Relaxed structures from a DFT study of SiH3 adsorbed on Ru(0001) precovered with 11.8 Si per nm²

They can include metastable forms and reference structures, such as a clean host or a free molecule. Learned potentials proposed many of the starting structures, and made any amorphous part.

A slab (H3Ru64Si13), relaxed in rev-vdW-DF2 with the first 32 atoms held:
80
Lattice="10.8425 0 0 -5.4212 9.3898 0 0 0 25" pbc="T T F"
Ru 0 1.565 6
Ru 2.711 1.565 6
Ru 5.421 1.565 6
Ru 8.132 1.565 6
Ru -1.355 3.912 6
Ru 1.355 3.912 6
Ru 4.066 3.912 6
Ru 6.777 3.912 6
Ru -2.711 6.26 6
Ru 0 6.26 6
Ru 2.711 6.26 6
Ru 5.421 6.26 6
Ru -4.066 8.607 6
Ru -1.355 8.607 6
Ru 1.355 8.607 6
Ru 4.066 8.607 6
Ru 1.355 0.783 8.138
Ru 4.066 0.783 8.138
Ru 6.777 0.783 8.138
Ru 9.487 0.783 8.138
Ru 0 3.13 8.138
Ru 2.711 3.13 8.138
Ru 5.421 3.13 8.138
Ru 8.132 3.13 8.138
Ru -1.355 5.477 8.138
Ru 1.355 5.477 8.138
Ru 4.066 5.477 8.138
Ru 6.777 5.477 8.138
Ru -2.711 7.825 8.138
Ru 0 7.825 8.138
Ru 2.711 7.825 8.138
Ru 5.421 7.825 8.138
Ru 0.003 1.583 10.207
Ru 2.717 1.561 10.211
Ru 8.13 1.571 10.218
Ru 1.341 3.9 10.207
Ru 6.766 3.921 10.24
Ru 2.748 6.25 10.24
Ru -2.723 6.265 10.24
Ru -0.007 6.259 10.218
Ru 4.094 8.58 10.241
Ru 5.438 1.562 10.259
Ru -1.334 3.9 10.261
Ru 4.087 3.938 10.253
Ru 5.392 6.277 10.294
Ru -4.077 8.576 10.254
Ru -1.344 8.594 10.259
Ru 1.365 8.602 10.295
Ru 1.37 0.82 12.28
Ru 4.061 0.785 12.339
Ru 9.484 0.835 12.273
Ru 2.686 3.099 12.28
Ru 8.133 3.137 12.35
Ru -1.36 5.473 12.35
Ru 1.308 5.454 12.272
Ru 5.415 3.116 12.388
Ru 6.793 5.468 12.416
Ru -2.701 7.837 12.388
Ru 2.726 7.816 12.401
Ru 6.805 0.792 12.455
Ru 0.006 7.796 12.455
Ru 0.028 3.114 12.695
Ru 4.005 5.422 12.822
Ru 5.439 7.906 12.82
Si 5.39 1.508 14.317
Si 1.651 2.178 14.315
Si 9.258 2.218 14.329
Si 3.885 3.5 14.341
Si -2.695 4.686 14.299
Si -0.001 4.958 14.328
Si 2.219 6.214 14.342
Si -1.322 8.663 14.319
Si -3.799 8.972 14.341
Si 3.859 9.056 14.343
Si 5.639 6.135 14.389
Si 1.443 8.557 14.433
Si 5.777 6.066 16.732
H 5.8 4.646 17.191
H -3.824 6.769 17.172
H 4.576 6.761 17.292

A slab (H3Ru64Si13), relaxed in rev-vdW-DF2 with the first 32 atoms held:
80
Lattice="10.8425 0 0 -5.4212 9.3898 0 0 0 25" pbc="T T F"
Ru 0 1.565 6
Ru 2.711 1.565 6
Ru 5.421 1.565 6
Ru 8.132 1.565 6
Ru -1.355 3.912 6
Ru 1.355 3.912 6
Ru 4.066 3.912 6
Ru 6.777 3.912 6
Ru -2.711 6.26 6
Ru 0 6.26 6
Ru 2.711 6.26 6
Ru 5.421 6.26 6
Ru -4.066 8.607 6
Ru -1.355 8.607 6
Ru 1.355 8.607 6
Ru 4.066 8.607 6
Ru 1.355 0.783 8.138
Ru 4.066 0.783 8.138
Ru 6.777 0.783 8.138
Ru 9.487 0.783 8.138
Ru 0 3.13 8.138
Ru 2.711 3.13 8.138
Ru 5.421 3.13 8.138
Ru 8.132 3.13 8.138
Ru -1.355 5.477 8.138
Ru 1.355 5.477 8.138
Ru 4.066 5.477 8.138
Ru 6.777 5.477 8.138
Ru -2.711 7.825 8.138
Ru 0 7.825 8.138
Ru 2.711 7.825 8.138
Ru 5.421 7.825 8.138
Ru 0.008 1.572 10.207
Ru 2.723 1.58 10.231
Ru 5.436 1.561 10.248
Ru 8.122 1.569 10.222
Ru -1.351 3.908 10.248
Ru 1.366 3.901 10.22
Ru 6.777 3.903 10.241
Ru -2.706 6.276 10.225
Ru -0.004 6.273 10.233
Ru 2.717 6.261 10.227
Ru 4.095 8.57 10.238
Ru 4.067 3.909 10.27
Ru 5.405 6.284 10.263
Ru -4.083 8.575 10.251
Ru -1.343 8.59 10.266
Ru 1.35 8.598 10.293
Ru 1.365 0.804 12.296
Ru 4.057 0.79 12.337
Ru 9.489 0.802 12.26
Ru 1.326 5.45 12.305
Ru 6.789 5.475 12.344
Ru 6.789 0.795 12.422
Ru 0.015 3.087 12.369
Ru 5.426 3.128 12.406
Ru 8.16 3.113 12.438
Ru -1.378 5.466 12.371
Ru -2.711 7.833 12.388
Ru 2.721 7.817 12.432
Ru 2.675 3.116 12.452
Ru 4.045 5.465 12.455
Ru -0.007 7.812 12.589
Ru 5.427 7.838 12.831
Si 8.079 4.731 14.22
Si 5.376 1.54 14.308
Si 1.319 2.181 14.321
Si 9.511 2.177 14.29
Si -0.054 5.966 14.308
Si 2.471 6.119 14.319
Si 4.058 3.85 14.399
Si 5.564 5.912 14.364
Si 1.476 8.663 14.432
Si -1.41 8.755 14.361
Si -3.871 8.954 14.354
Si 3.916 9.02 14.356
Si -2.746 4.781 16.571
H -2.924 6.197 17.013
H 6.961 3.938 17.053
H -1.453 4.24 17.084

A slab (H3Ru64Si13), relaxed in rev-vdW-DF2 with the first 32 atoms held:
80
Lattice="10.8425 0 0 -5.4212 9.3898 0 0 0 25" pbc="T T F"
Ru 0 1.565 6
Ru 2.711 1.565 6
Ru 5.421 1.565 6
Ru 8.132 1.565 6
Ru -1.355 3.912 6
Ru 1.355 3.912 6
Ru 4.066 3.912 6
Ru 6.777 3.912 6
Ru -2.711 6.26 6
Ru 0 6.26 6
Ru 2.711 6.26 6
Ru 5.421 6.26 6
Ru -4.066 8.607 6
Ru -1.355 8.607 6
Ru 1.355 8.607 6
Ru 4.066 8.607 6
Ru 1.355 0.783 8.138
Ru 4.066 0.783 8.138
Ru 6.777 0.783 8.138
Ru 9.487 0.783 8.138
Ru 0 3.13 8.138
Ru 2.711 3.13 8.138
Ru 5.421 3.13 8.138
Ru 8.132 3.13 8.138
Ru -1.355 5.477 8.138
Ru 1.355 5.477 8.138
Ru 4.066 5.477 8.138
Ru 6.777 5.477 8.138
Ru -2.711 7.825 8.138
Ru 0 7.825 8.138
Ru 2.711 7.825 8.138
Ru 5.421 7.825 8.138
Ru 0.003 1.572 10.217
Ru 2.721 1.58 10.232
Ru 5.436 1.556 10.242
Ru 8.124 1.564 10.216
Ru -1.352 3.906 10.245
Ru 1.368 3.906 10.235
Ru 6.776 3.9 10.224
Ru -2.701 6.28 10.218
Ru -0.005 6.272 10.239
Ru 2.72 6.259 10.243
Ru 5.401 6.285 10.245
Ru 4.1 8.577 10.244
Ru 4.066 3.913 10.268
Ru -4.082 8.573 10.255
Ru -1.337 8.588 10.27
Ru 1.345 8.595 10.296
Ru 1.362 0.807 12.297
Ru 4.056 0.794 12.331
Ru 9.481 0.806 12.282
Ru 1.328 5.448 12.342
Ru 6.801 5.463 12.291
Ru 6.79 0.796 12.422
Ru 0.006 3.092 12.384
Ru 5.432 3.128 12.39
Ru 8.144 3.121 12.386
Ru -1.412 5.458 12.377
Ru -2.714 7.836 12.387
Ru 2.732 7.823 12.425
Ru 2.682 3.114 12.452
Ru 4.071 5.463 12.462
Ru -0.017 7.814 12.662
Ru 5.44 7.818 12.87
Si 5.379 1.562 14.304
Si 1.32 2.189 14.326
Si 9.476 2.245 14.302
Si 8.056 4.695 14.278
Si -0.071 5.979 14.255
Si 2.564 6.136 14.296
Si 4.088 3.856 14.399
Si 5.693 5.845 14.373
Si 1.502 8.678 14.423
Si -1.432 8.819 14.37
Si -3.869 8.964 14.359
Si 3.929 9.029 14.376
Si -0.285 5.864 16.601
H -0.098 4.432 16.985
H -1.652 6.32 16.994
H 0.745 6.712 17.268

A slab (Ru64Si12), relaxed in rev-vdW-DF2 with the first 32 atoms held:
76
Lattice="10.8425 0 0 -5.4212 9.3898 0 0 0 25" pbc="T T F"
Ru 0 1.565 6
Ru 2.711 1.565 6
Ru 5.421 1.565 6
Ru 8.132 1.565 6
Ru -1.355 3.912 6
Ru 1.355 3.912 6
Ru 4.066 3.912 6
Ru 6.777 3.912 6
Ru -2.711 6.26 6
Ru 0 6.26 6
Ru 2.711 6.26 6
Ru 5.421 6.26 6
Ru -4.066 8.607 6
Ru -1.355 8.607 6
Ru 1.355 8.607 6
Ru 4.066 8.607 6
Ru 1.355 0.783 8.138
Ru 4.066 0.783 8.138
Ru 6.777 0.783 8.138
Ru 9.487 0.783 8.138
Ru 0 3.13 8.138
Ru 2.711 3.13 8.138
Ru 5.421 3.13 8.138
Ru 8.132 3.13 8.138
Ru -1.355 5.477 8.138
Ru 1.355 5.477 8.138
Ru 4.066 5.477 8.138
Ru 6.777 5.477 8.138
Ru -2.711 7.825 8.138
Ru 0 7.825 8.138
Ru 2.711 7.825 8.138
Ru 5.421 7.825 8.138
Ru 0.006 1.582 10.211
Ru 2.715 1.562 10.218
Ru 8.129 1.576 10.228
Ru 1.343 3.898 10.211
Ru 6.768 3.91 10.22
Ru -2.713 6.269 10.22
Ru -0.011 6.257 10.228
Ru 2.748 6.25 10.239
Ru 4.093 8.58 10.239
Ru 5.438 1.559 10.256
Ru -1.336 3.901 10.271
Ru 4.087 3.939 10.256
Ru 5.38 6.284 10.278
Ru -4.078 8.576 10.256
Ru -1.341 8.596 10.256
Ru 1.367 8.6 10.301
Ru 1.371 0.816 12.291
Ru 4.064 0.783 12.341
Ru 9.49 0.832 12.277
Ru 2.69 3.1 12.291
Ru 1.314 5.45 12.276
Ru 6.779 5.476 12.318
Ru 5.421 3.115 12.384
Ru 8.12 3.143 12.376
Ru -1.373 5.481 12.376
Ru -2.698 7.833 12.384
Ru 2.736 7.81 12.41
Ru 6.807 0.79 12.463
Ru 0.009 7.795 12.463
Ru 0.026 3.115 12.713
Ru 5.45 7.877 12.849
Ru 4.036 5.427 12.85
Si 5.391 1.507 14.318
Si 1.663 2.171 14.323
Si 9.25 2.215 14.336
Si 8.037 4.75 14.295
Si -0.002 4.966 14.335
Si 2.225 6.214 14.343
Si -1.32 8.662 14.32
Si -3.786 8.947 14.35
Si 3.863 9.052 14.344
Si 3.912 3.501 14.35
Si 5.808 6.037 14.425
Si 1.444 8.556 14.435
